Relaxed point defects in Zr5Ge4 (R3)

Each is one defect in a periodic cell, named by the atoms that it adds and removes. Nearby atoms may have rearranged, and its site needn't be the most stable one. Unless it was free, the lattice is the bulk crystal's, which may come from another functional.

One interstitial He atom (Ge24HeZr30), relaxed in r2SCAN with the lattice free:
55
Lattice="-11.5347 0 0 5.7674 9.9894 0 -23.0694 13.3191 -9.5587" pbc="T T T"
Ge -30.302 14.963 -8.926
Ge -26.644 16.223 -8.926
Ge -18.03 18.761 -8.926
Zr -30.908 12.126 -8.68
Zr -23.884 17.116 -8.68
Zr -20.183 20.704 -8.68
Ge -28.088 12.059 -7.751
Ge -21.651 18.295 -7.751
Ge -13.702 19.592 -7.751
Zr -22.318 10.686 -7.577
Zr -25.726 13.986 -7.577
Zr -21.164 15.286 -7.577
Zr -17.302 16.649 -7.39
Ge -24.583 11.605 -6.489
Ge -20.828 12.865 -6.489
Ge -12.262 15.487 -6.489
Zr -18.054 13.764 -6.303
Zr -14.428 17.44 -6.303
Zr -19.424 18.743 -6.303
Zr -17.302 9.989 -6.159
Ge -22.429 8.762 -5.466
Ge -15.802 15.043 -5.466
Ge -19.443 16.153 -5.466
Zr -16.439 7.118 -5.07
Zr -20.22 10.678 -5.07
Zr -15.247 12.172 -5.07
Zr -11.535 13.319 -5.048
Ge -18.765 8.304 -4.151
Ge -15.111 9.565 -4.151
Ge -6.495 12.099 -4.151
Zr -19.374 5.464 -3.899
Zr -12.347 10.457 -3.899
Zr -8.65 14.047 -3.899
He -11.535 6.66 -3.777
Ge -16.557 5.398 -2.969
Ge -10.116 11.64 -2.969
Ge -2.163 12.93 -2.969
Zr -10.771 3.988 -2.775
Zr -14.23 7.334 -2.775
Zr -9.603 8.657 -2.775
Zr -5.767 9.989 -2.615
Ge -13.048 4.939 -1.71
Ge -9.288 6.209 -1.71
Ge -0.733 8.83 -1.71
Zr -6.517 7.104 -1.522
Zr -2.894 10.783 -1.522
Zr -7.892 12.081 -1.522
Zr -5.767 3.33 -1.372
Ge -10.913 2.055 -0.654
Ge -4.299 8.424 -0.654
Ge -7.858 9.501 -0.654
Zr -4.899 0.457 -0.291
Zr -8.689 4.014 -0.291
Zr -3.714 5.518 -0.291
Zr 0 6.66 -0.26
